Relaxed crystal structures

Na5NpO6 (C2/m), relaxed in PBE:
{"group": "C2/m", "cell": {"a": 5.884, "b": 10.093, "c": 5.814, "beta": 110.62}, "sites": [["Na", "2a", 0, 0, 0], ["Na", "4g", 0, 0.3265, 0], ["Na", "4h", 0, 0.1669, 0.5], ["Np", "2d", 0, 0.5, 0.5], ["O", "4i", 0.2901, 0, 0.7083], ["O", "8j", 0.2166, 0.3565, 0.7232]]}

LiSr2NpO6 (P21/c), relaxed in PBE:
{"group": "P2_1/n", "cell": {"a": 5.844, "b": 5.951, "c": 8.18, "beta": 89.66}, "sites": [["Np", "2a", 0, 0, 0], ["Li", "2d", 0, 0, 0.5], ["Sr", "4e", 0.0088, 0.5457, 0.2524], ["O", "4e", -0.0839, -0.0278, 0.2392], ["O", "4e", 0.1909, 0.2771, 0.0474], ["O", "4e", 0.2797, -0.1928, 0.0398]]}

RaNpO3 (Imma), relaxed in PBE:
{"group": "Imma", "cell": {"a": 6.284, "b": 8.875, "c": 6.318}, "sites": [["Ra", "4e", 0, 0.25, 0.4974], ["Np", "4a", 0, 0, 0], ["O", "4e", 0, 0.25, 0.9508], ["O", "8g", 0.25, 0.0259, 0.25]]}

NpIrSi (Pnma), relaxed in PBE:
{"group": "Pnma", "cell": {"a": 7.285, "b": 4.111, "c": 7.051}, "sites": [["Np", "4c", -0.0041, 0.25, 0.6554], ["Ir", "4c", 0.1357, 0.25, 0.0726], ["Si", "4c", 0.2989, 0.25, 0.3838]]}

KNpTe2 (R-3m), relaxed in PBE:
{"group": "R-3m", "cell": {"a": 4.596, "c": 24.586}, "sites": [["Np", "3a", 0, 0, 0], ["K", "3b", 0, 0, 0.5], ["Te", "6c", 0, 0, 0.2635]]}
